Relaxed structures from a DFT study of CH3N(CH)CH2 adsorbed on Ir(111)

They can include metastable forms and reference structures, such as a clean host or a free molecule. Learned potentials proposed many of the starting structures, and made any amorphous part.

A slab (C3H6Ir96N), relaxed in rev-vdW-DF2 with the first 64 atoms held:
106
Lattice="10.9144 0 0 -5.4572 9.4522 0 0 0 30" pbc="T T F"
Ir 1.364 0.788 6
Ir 4.093 0.788 6
Ir 6.822 0.788 6
Ir 9.55 0.788 6
Ir 0 3.151 6
Ir 2.729 3.151 6
Ir 5.457 3.151 6
Ir 8.186 3.151 6
Ir -1.364 5.514 6
Ir 1.364 5.514 6
Ir 4.093 5.514 6
Ir 6.822 5.514 6
Ir -2.729 7.877 6
Ir 0 7.877 6
Ir 2.729 7.877 6
Ir 5.457 7.877 6
Ir 0 0 8.228
Ir 2.729 0 8.228
Ir 5.457 0 8.228
Ir 8.186 0 8.228
Ir -1.364 2.363 8.228
Ir 1.364 2.363 8.228
Ir 4.093 2.363 8.228
Ir 6.822 2.363 8.228
Ir -2.729 4.726 8.228
Ir 0 4.726 8.228
Ir 2.729 4.726 8.228
Ir 5.457 4.726 8.228
Ir -4.093 7.089 8.228
Ir -1.364 7.089 8.228
Ir 1.364 7.089 8.228
Ir 4.093 7.089 8.228
Ir 0 1.575 10.456
Ir 2.729 1.575 10.456
Ir 5.457 1.575 10.456
Ir 8.186 1.575 10.456
Ir -1.364 3.938 10.456
Ir 1.364 3.938 10.456
Ir 4.093 3.938 10.456
Ir 6.822 3.938 10.456
Ir -2.729 6.301 10.456
Ir 0 6.301 10.456
Ir 2.729 6.301 10.456
Ir 5.457 6.301 10.456
Ir -4.093 8.665 10.456
Ir -1.364 8.665 10.456
Ir 1.364 8.665 10.456
Ir 4.093 8.665 10.456
Ir 1.364 0.788 12.684
Ir 4.093 0.788 12.684
Ir 6.822 0.788 12.684
Ir 9.55 0.788 12.684
Ir 0 3.151 12.684
Ir 2.729 3.151 12.684
Ir 5.457 3.151 12.684
Ir 8.186 3.151 12.684
Ir -1.364 5.514 12.684
Ir 1.364 5.514 12.684
Ir 4.093 5.514 12.684
Ir 6.822 5.514 12.684
Ir -2.729 7.877 12.684
Ir 0 7.877 12.684
Ir 2.729 7.877 12.684
Ir 5.457 7.877 12.684
Ir 2.739 0 14.897
Ir 5.465 0.012 14.918
Ir 8.185 0.004 14.899
Ir 1.371 2.361 14.9
Ir 4.117 2.356 14.918
Ir 6.821 2.362 14.929
Ir 9.546 2.363 14.897
Ir -0.004 4.723 14.901
Ir 2.742 4.717 14.905
Ir 5.471 4.713 14.908
Ir 8.175 4.711 14.918
Ir -1.359 7.086 14.9
Ir 1.365 7.09 14.897
Ir 4.099 7.082 14.902
Ir 6.826 7.078 14.899
Ir -5.452 9.449 14.898
Ir 8.23 1.542 17.076
Ir 0.013 1.567 17.082
Ir 2.722 1.564 17.076
Ir -1.335 3.932 17.079
Ir 1.372 3.933 17.081
Ir 4.074 3.948 17.073
Ir -2.714 6.309 17.078
Ir 0.011 6.295 17.08
Ir 2.735 6.296 17.082
Ir 5.465 6.31 17.08
Ir -1.362 8.649 17.081
Ir 1.387 8.641 17.076
Ir -4.079 8.657 17.079
Ir 4.108 8.653 17.081
Ir 5.461 1.564 17.194
Ir 6.835 3.931 17.223
C 6.743 3.769 19.175
C 5.519 1.643 19.288
H 6.027 0.742 19.673
H 4.487 1.636 19.681
H 7.194 4.557 19.796
N 6.197 2.806 19.881
C 6.214 2.819 21.344
H 6.732 1.921 21.714
H 5.181 2.811 21.724
H 6.731 3.715 21.704

A slab (C3H6Ir96N), relaxed in rev-vdW-DF2 with the first 64 atoms held:
106
Lattice="10.9144 0 0 -5.4572 9.4522 0 0 0 30" pbc="T T F"
Ir 1.364 0.788 6
Ir 4.093 0.788 6
Ir 6.822 0.788 6
Ir 9.55 0.788 6
Ir 0 3.151 6
Ir 2.729 3.151 6
Ir 5.457 3.151 6
Ir 8.186 3.151 6
Ir -1.364 5.514 6
Ir 1.364 5.514 6
Ir 4.093 5.514 6
Ir 6.822 5.514 6
Ir -2.729 7.877 6
Ir 0 7.877 6
Ir 2.729 7.877 6
Ir 5.457 7.877 6
Ir 0 0 8.228
Ir 2.729 0 8.228
Ir 5.457 0 8.228
Ir 8.186 0 8.228
Ir -1.364 2.363 8.228
Ir 1.364 2.363 8.228
Ir 4.093 2.363 8.228
Ir 6.822 2.363 8.228
Ir -2.729 4.726 8.228
Ir 0 4.726 8.228
Ir 2.729 4.726 8.228
Ir 5.457 4.726 8.228
Ir -4.093 7.089 8.228
Ir -1.364 7.089 8.228
Ir 1.364 7.089 8.228
Ir 4.093 7.089 8.228
Ir 0 1.575 10.456
Ir 2.729 1.575 10.456
Ir 5.457 1.575 10.456
Ir 8.186 1.575 10.456
Ir -1.364 3.938 10.456
Ir 1.364 3.938 10.456
Ir 4.093 3.938 10.456
Ir 6.822 3.938 10.456
Ir -2.729 6.301 10.456
Ir 0 6.301 10.456
Ir 2.729 6.301 10.456
Ir 5.457 6.301 10.456
Ir -4.093 8.665 10.456
Ir -1.364 8.665 10.456
Ir 1.364 8.665 10.456
Ir 4.093 8.665 10.456
Ir 1.364 0.788 12.684
Ir 4.093 0.788 12.684
Ir 6.822 0.788 12.684
Ir 9.55 0.788 12.684
Ir 0 3.151 12.684
Ir 2.729 3.151 12.684
Ir 5.457 3.151 12.684
Ir 8.186 3.151 12.684
Ir -1.364 5.514 12.684
Ir 1.364 5.514 12.684
Ir 4.093 5.514 12.684
Ir 6.822 5.514 12.684
Ir -2.729 7.877 12.684
Ir 0 7.877 12.684
Ir 2.729 7.877 12.684
Ir 5.457 7.877 12.684
Ir -1.362 2.366 14.908
Ir 1.366 2.362 14.9
Ir 4.102 2.362 14.893
Ir 6.836 2.369 14.908
Ir -2.729 4.747 14.913
Ir -0.005 4.731 14.897
Ir 2.733 4.729 14.899
Ir 5.47 4.721 14.883
Ir -1.383 7.079 14.918
Ir 1.364 7.093 14.908
Ir 4.102 7.094 14.913
Ir 6.816 7.079 14.902
Ir -5.453 9.444 14.919
Ir -2.731 9.441 14.912
Ir 0.005 9.449 14.896
Ir 2.744 9.447 14.902
Ir -0.002 1.616 17.083
Ir 2.756 1.592 17.075
Ir 5.478 1.578 17.083
Ir 8.214 1.556 17.084
Ir 1.371 3.934 17.085
Ir 4.102 3.928 17.071
Ir 6.825 3.935 17.071
Ir -1.367 3.95 17.088
Ir -0.003 6.299 17.088
Ir 2.678 6.283 17.079
Ir 5.397 6.258 17.131
Ir -4.039 8.722 17.091
Ir -1.309 8.685 17.067
Ir 1.39 8.665 17.082
Ir -2.748 6.326 17.238
Ir 4.146 8.641 17.251
C 5.208 7.526 18.712
N -4.355 8.035 19.06
C -3.326 6.948 19.183
H 4.612 7.268 19.604
H 7.17 6.102 19.749
H -2.456 7.377 19.7
H 0.36 0.324 19.98
H 2.108 0.023 20.231
C -4.34 9.006 20.174
H -4.565 8.479 21.116

A slab (C3H6Ir96N), relaxed in rev-vdW-DF2 with the first 64 atoms held:
106
Lattice="10.9144 0 0 -5.4572 9.4522 0 0 0 30" pbc="T T F"
Ir 1.364 0.788 6
Ir 4.093 0.788 6
Ir 6.822 0.788 6
Ir 9.55 0.788 6
Ir 0 3.151 6
Ir 2.729 3.151 6
Ir 5.457 3.151 6
Ir 8.186 3.151 6
Ir -1.364 5.514 6
Ir 1.364 5.514 6
Ir 4.093 5.514 6
Ir 6.822 5.514 6
Ir -2.729 7.877 6
Ir 0 7.877 6
Ir 2.729 7.877 6
Ir 5.457 7.877 6
Ir 0 0 8.228
Ir 2.729 0 8.228
Ir 5.457 0 8.228
Ir 8.186 0 8.228
Ir -1.364 2.363 8.228
Ir 1.364 2.363 8.228
Ir 4.093 2.363 8.228
Ir 6.822 2.363 8.228
Ir -2.729 4.726 8.228
Ir 0 4.726 8.228
Ir 2.729 4.726 8.228
Ir 5.457 4.726 8.228
Ir -4.093 7.089 8.228
Ir -1.364 7.089 8.228
Ir 1.364 7.089 8.228
Ir 4.093 7.089 8.228
Ir 0 1.575 10.456
Ir 2.729 1.575 10.456
Ir 5.457 1.575 10.456
Ir 8.186 1.575 10.456
Ir -1.364 3.938 10.456
Ir 1.364 3.938 10.456
Ir 4.093 3.938 10.456
Ir 6.822 3.938 10.456
Ir -2.729 6.301 10.456
Ir 0 6.301 10.456
Ir 2.729 6.301 10.456
Ir 5.457 6.301 10.456
Ir -4.093 8.665 10.456
Ir -1.364 8.665 10.456
Ir 1.364 8.665 10.456
Ir 4.093 8.665 10.456
Ir 1.364 0.788 12.684
Ir 4.093 0.788 12.684
Ir 6.822 0.788 12.684
Ir 9.55 0.788 12.684
Ir 0 3.151 12.684
Ir 2.729 3.151 12.684
Ir 5.457 3.151 12.684
Ir 8.186 3.151 12.684
Ir -1.364 5.514 12.684
Ir 1.364 5.514 12.684
Ir 4.093 5.514 12.684
Ir 6.822 5.514 12.684
Ir -2.729 7.877 12.684
Ir 0 7.877 12.684
Ir 2.729 7.877 12.684
Ir 5.457 7.877 12.684
Ir 5.467 0.006 14.899
Ir -1.366 2.365 14.898
Ir 1.369 2.36 14.897
Ir 4.107 2.367 14.898
Ir 6.828 2.38 14.917
Ir -0.001 4.723 14.901
Ir 2.741 4.726 14.9
Ir 5.468 4.729 14.927
Ir 8.175 4.719 14.91
Ir -1.369 7.08 14.901
Ir 1.373 7.089 14.9
Ir 4.107 7.078 14.918
Ir 6.814 7.071 14.919
Ir -5.452 9.443 14.898
Ir -2.725 9.446 14.898
Ir 2.734 9.451 14.904
Ir 0.012 1.569 17.081
Ir 2.739 1.567 17.083
Ir 5.461 1.558 17.077
Ir 8.209 1.556 17.077
Ir -1.336 3.93 17.081
Ir 1.372 3.93 17.079
Ir 4.067 3.92 17.076
Ir -2.687 6.312 17.071
Ir 0.015 6.298 17.081
Ir 2.721 6.294 17.078
Ir -4.075 8.675 17.074
Ir -1.349 8.661 17.082
Ir 1.375 8.659 17.082
Ir 4.103 8.67 17.079
Ir 6.832 3.929 17.228
Ir 5.468 6.305 17.201
C 6.763 4.099 19.18
C 5.529 6.219 19.293
H 4.496 6.215 19.681
H 6.026 7.124 19.683
H 7.227 3.32 19.8
N 6.215 5.061 19.886
C 6.248 5.059 21.349
H 6.769 4.164 21.709
H 5.22 5.069 21.74
H 6.77 5.958 21.706

A slab (C3H6Ir96N), relaxed in rev-vdW-DF2 with the first 64 atoms held:
106
Lattice="10.9144 0 0 -5.4572 9.4522 0 0 0 30" pbc="T T F"
Ir 1.364 0.788 6
Ir 4.093 0.788 6
Ir 6.822 0.788 6
Ir 9.55 0.788 6
Ir 0 3.151 6
Ir 2.729 3.151 6
Ir 5.457 3.151 6
Ir 8.186 3.151 6
Ir -1.364 5.514 6
Ir 1.364 5.514 6
Ir 4.093 5.514 6
Ir 6.822 5.514 6
Ir -2.729 7.877 6
Ir 0 7.877 6
Ir 2.729 7.877 6
Ir 5.457 7.877 6
Ir 0 0 8.228
Ir 2.729 0 8.228
Ir 5.457 0 8.228
Ir 8.186 0 8.228
Ir -1.364 2.363 8.228
Ir 1.364 2.363 8.228
Ir 4.093 2.363 8.228
Ir 6.822 2.363 8.228
Ir -2.729 4.726 8.228
Ir 0 4.726 8.228
Ir 2.729 4.726 8.228
Ir 5.457 4.726 8.228
Ir -4.093 7.089 8.228
Ir -1.364 7.089 8.228
Ir 1.364 7.089 8.228
Ir 4.093 7.089 8.228
Ir 0 1.575 10.456
Ir 2.729 1.575 10.456
Ir 5.457 1.575 10.456
Ir 8.186 1.575 10.456
Ir -1.364 3.938 10.456
Ir 1.364 3.938 10.456
Ir 4.093 3.938 10.456
Ir 6.822 3.938 10.456
Ir -2.729 6.301 10.456
Ir 0 6.301 10.456
Ir 2.729 6.301 10.456
Ir 5.457 6.301 10.456
Ir -4.093 8.665 10.456
Ir -1.364 8.665 10.456
Ir 1.364 8.665 10.456
Ir 4.093 8.665 10.456
Ir 1.364 0.788 12.684
Ir 4.093 0.788 12.684
Ir 6.822 0.788 12.684
Ir 9.55 0.788 12.684
Ir 0 3.151 12.684
Ir 2.729 3.151 12.684
Ir 5.457 3.151 12.684
Ir 8.186 3.151 12.684
Ir -1.364 5.514 12.684
Ir 1.364 5.514 12.684
Ir 4.093 5.514 12.684
Ir 6.822 5.514 12.684
Ir -2.729 7.877 12.684
Ir 0 7.877 12.684
Ir 2.729 7.877 12.684
Ir 5.457 7.877 12.684
Ir 2.742 0.002 14.912
Ir 5.46 -0.001 14.914
Ir -1.358 2.366 14.896
Ir 1.364 2.369 14.881
Ir 4.087 2.356 14.903
Ir 6.814 2.356 14.909
Ir -2.724 4.726 14.894
Ir 0.015 4.732 14.91
Ir 2.747 4.706 14.915
Ir 5.446 4.704 14.922
Ir -4.084 7.079 14.907
Ir -1.355 7.104 14.901
Ir 1.371 7.082 14.907
Ir 4.099 7.072 14.897
Ir -5.448 9.447 14.897
Ir 2.735 9.447 14.901
Ir 2.668 1.532 17.133
Ir 0.004 1.566 17.071
Ir 5.55 1.568 17.09
Ir 8.23 1.573 17.076
Ir -1.339 3.939 17.079
Ir 1.378 3.921 17.072
Ir 6.881 3.951 17.069
Ir -2.705 6.306 17.08
Ir 0.004 6.317 17.086
Ir 2.751 6.275 17.087
Ir 5.467 6.28 17.087
Ir -4.123 8.617 17.083
Ir 1.412 8.626 17.086
Ir 4.106 8.647 17.078
Ir 4.119 3.891 17.239
Ir -1.345 8.701 17.243
C 3.676 0.726 18.706
N 4.796 1.636 19.058
C 4.375 3.072 19.182
H 3.151 0.34 19.596
H 3.433 3.134 19.748
H 5.182 3.608 19.7
H 5.919 0.114 19.981
C 5.64 1.159 20.172
H 6.548 1.773 20.225
H 5.074 1.237 21.115

A slab (C3H6Ir96N), relaxed in rev-vdW-DF2 with the first 64 atoms held:
106
Lattice="10.9144 0 0 -5.4572 9.4522 0 0 0 30" pbc="T T F"
Ir 1.364 0.788 6
Ir 4.093 0.788 6
Ir 6.822 0.788 6
Ir 9.55 0.788 6
Ir 0 3.151 6
Ir 2.729 3.151 6
Ir 5.457 3.151 6
Ir 8.186 3.151 6
Ir -1.364 5.514 6
Ir 1.364 5.514 6
Ir 4.093 5.514 6
Ir 6.822 5.514 6
Ir -2.729 7.877 6
Ir 0 7.877 6
Ir 2.729 7.877 6
Ir 5.457 7.877 6
Ir 0 0 8.228
Ir 2.729 0 8.228
Ir 5.457 0 8.228
Ir 8.186 0 8.228
Ir -1.364 2.363 8.228
Ir 1.364 2.363 8.228
Ir 4.093 2.363 8.228
Ir 6.822 2.363 8.228
Ir -2.729 4.726 8.228
Ir 0 4.726 8.228
Ir 2.729 4.726 8.228
Ir 5.457 4.726 8.228
Ir -4.093 7.089 8.228
Ir -1.364 7.089 8.228
Ir 1.364 7.089 8.228
Ir 4.093 7.089 8.228
Ir 0 1.575 10.456
Ir 2.729 1.575 10.456
Ir 5.457 1.575 10.456
Ir 8.186 1.575 10.456
Ir -1.364 3.938 10.456
Ir 1.364 3.938 10.456
Ir 4.093 3.938 10.456
Ir 6.822 3.938 10.456
Ir -2.729 6.301 10.456
Ir 0 6.301 10.456
Ir 2.729 6.301 10.456
Ir 5.457 6.301 10.456
Ir -4.093 8.665 10.456
Ir -1.364 8.665 10.456
Ir 1.364 8.665 10.456
Ir 4.093 8.665 10.456
Ir 1.364 0.788 12.684
Ir 4.093 0.788 12.684
Ir 6.822 0.788 12.684
Ir 9.55 0.788 12.684
Ir 0 3.151 12.684
Ir 2.729 3.151 12.684
Ir 5.457 3.151 12.684
Ir 8.186 3.151 12.684
Ir -1.364 5.514 12.684
Ir 1.364 5.514 12.684
Ir 4.093 5.514 12.684
Ir 6.822 5.514 12.684
Ir -2.729 7.877 12.684
Ir 0 7.877 12.684
Ir 2.729 7.877 12.684
Ir 5.457 7.877 12.684
Ir 0.007 0.016 14.918
Ir 2.727 0.003 14.897
Ir 8.198 0.002 14.899
Ir -1.346 2.358 14.908
Ir 1.364 2.364 14.929
Ir 4.089 2.362 14.899
Ir 6.83 2.361 14.902
Ir -2.714 4.719 14.905
Ir 0.018 4.709 14.918
Ir 2.722 4.713 14.918
Ir 5.456 4.725 14.897
Ir -4.092 7.095 14.901
Ir -1.36 7.084 14.9
Ir 1.37 7.08 14.897
Ir 4.098 7.086 14.9
Ir 0.005 9.449 14.898
Ir 2.779 1.553 17.076
Ir 5.474 1.568 17.081
Ir 8.182 1.564 17.08
Ir 4.125 3.93 17.076
Ir 6.83 3.936 17.082
Ir -1.382 3.951 17.073
Ir -2.72 6.298 17.081
Ir 0.007 6.313 17.076
Ir 2.743 6.308 17.081
Ir 5.468 6.295 17.08
Ir -4.072 8.643 17.079
Ir 4.094 8.648 17.078
Ir -1.351 8.657 17.082
Ir 1.378 8.656 17.079
Ir 0.013 1.567 17.223
Ir 1.376 3.941 17.194
C 0.1 1.732 19.175
C 1.335 3.852 19.288
H 2.369 3.856 19.673
H 0.832 4.753 19.681
H -0.361 0.951 19.796
N 0.659 2.688 19.881
C 0.64 2.678 21.344
H 0.133 1.775 21.704
H 1.671 2.699 21.726
H 0.109 3.569 21.711
